Relaxed structures: GaGeTe on SnS2

In the stack, the two sheets are strained by up to about 3% to share a cell.

The stack (Ga6Ge6S8Sn4Te6), relaxed in r2SCAN+rVV10:
30
Lattice="7.1643 0 0 -3.5822 6.2045 0 0 0 28.7848" pbc="T T F"
S 0.004 2.07 6.975
S 3.58 2.069 6.975
S -1.792 5.166 6.975
S 1.789 5.172 6.975
Sn 0 0 8.465
Sn 3.582 -0.001 8.466
Sn -1.791 3.103 8.467
Sn 1.791 3.102 8.47
S 1.793 1.024 9.959
S 5.377 1.044 9.953
S 0.003 4.137 9.965
S 3.574 4.136 9.962
Te 5.082 0.162 13.647
Te 1.502 2.246 13.641
Te -2.072 4.308 13.636
Ga 0.311 0.169 14.866
Ga 3.893 2.242 14.867
Ga 0.309 4.305 14.874
Ge 0.31 0.17 17.307
Ge 3.892 2.238 17.309
Ge 0.309 4.306 17.309
Ge 2.698 0.169 18.088
Ge -0.884 2.239 18.089
Ge 2.698 4.307 18.088
Ga 2.696 0.168 20.528
Ga -0.883 2.238 20.528
Ga 2.698 4.307 20.528
Te 5.086 0.17 21.756
Te 1.504 2.238 21.757
Te -2.078 4.306 21.757
